Relaxed surfaces of ThHf2O6 (C2/m)

Miller indices refer to the conventional cell with roughly a = 10.4 Å, b = 4.0 Å, c = 7.3 Å, beta = 118.8°. A slab's termination, or an adsorbate's site, needn't be the most stable one. Unless it was free, the lattice is the bulk crystal's, which may come from another functional.

A (10-1) slab (6 Hf, 18 O and 3 Th atoms), relaxed in r2SCAN:
27
Lattice="3.9399 0 0 0 9.3878 0 0 0 25.1339" pbc="T T F"
O 0 1.147 7.84
O 1.97 8.034 8.217
O 0 4.338 8.632
Hf 0 8.686 8.623
Th 1.97 5.654 9.195
Hf 0 2.404 9.332
O 0 6.814 9.584
O 1.97 2.807 9.839
O 0 0.347 10.277
O 1.97 5.2 11.381
O 0 2.771 11.578
Hf 1.97 3.121 12.011
O 1.97 8.084 12.273
Th 0 0 12.567
O 1.97 1.304 12.861
Hf 1.97 6.266 13.123
O 0 6.617 13.556
O 1.97 4.188 13.753
O 0 9.041 14.857
O 1.97 6.581 15.294
O 0 2.574 15.549
Hf 0 6.983 15.802
Th 1.97 3.734 15.939
Hf 0 0.702 16.511
O 0 5.05 16.502
O 1.97 1.354 16.917
O 0 8.241 17.294

A (110) slab (6 Hf, 18 O and 3 Th atoms), relaxed in r2SCAN:
27
Lattice="5.6432 0 0 -2.2713 6.4042 0 0 0 25.4311" pbc="T T F"
O -2.023 6.116 7.867
O 3.184 2.986 8.196
Hf -1.125 4.526 8.557
O 0.806 5.155 8.945
Th 4.324 0.772 9.124
O 0.002 2.662 9.08
Hf 1.792 3.314 9.642
O 3.452 4.744 10.174
O 2.48 1.571 10.402
O 4.713 0.572 11.408
O 1.576 3.796 11.699
Hf 3.192 5.245 12.146
Th 2.893 1.448 12.716
O -0.621 5.879 12.658
O 4.135 3.421 12.773
Hf 0.322 4.055 13.285
O 1.938 5.505 13.733
O 1.073 2.325 14.023
O 3.305 1.325 15.029
O 0.062 4.556 15.258
Hf 1.722 5.987 15.789
Th 1.461 2.125 16.307
O 0.14 0.235 16.351
O 2.708 4.146 16.486
Hf -1.004 4.774 16.875
O 0.33 6.315 17.235
O -0.106 3.185 17.564
